Relaxed crystal structures

MnCrO4 (Pc), relaxed in r2SCAN+U:
{"group": "Pc", "cell": {"a": 2.896, "b": 4.587, "c": 9.235, "beta": 90.93}, "sites": [["Cr", "2a", 0, 0.7662, 0.135], ["Mn", "2a", 0.4768, 0.7359, 0.8622], ["O", "2a", -0.0175, 0.5481, 0.9571], ["O", "2a", 0.4915, 0.9587, 0.0321], ["O", "2a", -0.0261, 0.059, 0.2744], ["O", "2a", 0.4748, 0.4447, 0.7142]]}

NiMnV2O6 (P1), relaxed in r2SCAN+U:
{"group": "P1", "cell": {"a": 4.959, "b": 5.065, "c": 5.438, "alpha": 62.38, "beta": 64.07, "gamma": 61.24}, "sites": [["Ni", "1a", 0, 0, 0], ["Mn", "1a", 0.2956, 0.2845, 0.1355], ["V", "1a", 0.5035, 0.486, 0.5081], ["V", "1a", 0.7959, 0.8045, 0.6114], ["O", "1a", 0.077, 0.7129, 0.7858], ["O", "1a", 0.2238, 0.6012, 0.3203], ["O", "1a", 0.4167, 0.0838, 0.7822], ["O", "1a", 0.6239, 0.8612, 0.3159], ["O", "1a", 0.6917, 0.417, 0.7918], ["O", "1a", 0.8677, 0.2091, 0.3195]]}

MnCr2O6 (P-1), relaxed in r2SCAN+U:
{"group": "P-1", "cell": {"a": 6.984, "b": 5.818, "c": 4.486, "alpha": 90.03, "beta": 91.24, "gamma": 77.98}, "sites": [["Cr", "1a", 0, 0, 0], ["Cr", "1c", 0, 0.5, 0], ["Cr", "2i", 0.3114, 0.1724, 0.5088], ["Mn", "2i", 0.3205, 0.6695, 0.5135], ["O", "2i", 0.2005, 0.9487, 0.2975], ["O", "2i", 0.1985, 0.4516, 0.2995], ["O", "2i", 0.1266, 0.2181, 0.7997], ["O", "2i", 0.119, 0.7208, 0.8023], ["O", "2i", 0.4509, 0.8822, 0.7026], ["O", "2i", 0.4499, 0.3934, 0.713]]}

MnCr2O6 (P-1), relaxed in r2SCAN+U:
{"group": "P-1", "cell": {"a": 6.98, "b": 5.818, "c": 4.491, "alpha": 89.94, "beta": 91.48, "gamma": 78.1}, "sites": [["Cr", "2i", 0.0014, 0.2517, 0.001], ["Cr", "2i", 0.3119, 0.9203, 0.5124], ["Mn", "2i", 0.32, 0.4199, 0.5147], ["O", "2i", 0.1974, 0.7015, 0.3029], ["O", "2i", 0.1982, 0.1992, 0.3006], ["O", "2i", 0.1251, 0.9687, 0.8045], ["O", "2i", 0.1219, 0.4688, 0.8032], ["O", "2i", 0.4514, 0.6308, 0.7138], ["O", "2i", 0.4517, 0.1417, 0.7029]]}

MnCr2O6 (P21/c), relaxed in r2SCAN+U:
{"group": "P2_1/c", "cell": {"a": 8.736, "b": 4.406, "c": 5.281, "beta": 123.52}, "sites": [["Mn", "2a", 0, 0, 0], ["Cr", "4e", 0.3325, 0.0014, 0.0008], ["O", "4e", 0.1002, 0.3014, 0.3071], ["O", "4e", 0.4349, 0.303, 0.302], ["O", "4e", 0.7684, 0.3047, 0.3003]]}

MnCr2O6 (P-1), relaxed in r2SCAN+U:
{"group": "P-1", "cell": {"a": 8.726, "b": 4.402, "c": 5.28, "alpha": 89.93, "beta": 123.31, "gamma": 89.9}, "sites": [["Cr", "1a", 0, 0, 0], ["Mn", "2i", 0.3346, 0.0005, -0.0008], ["Cr", "1g", 0, 0.5, 0.5], ["Cr", "2i", 0.332, 0.5039, 0.4954], ["O", "2i", 0.1011, 0.304, 0.3013], ["O", "2i", 0.434, 0.301, 0.3055], ["O", "2i", 0.7683, 0.3003, 0.3075], ["O", "2i", 0.1033, 0.1971, 0.8033], ["O", "2i", 0.435, 0.198, 0.8058], ["O", "2i", 0.7665, 0.1986, 0.8053]]}
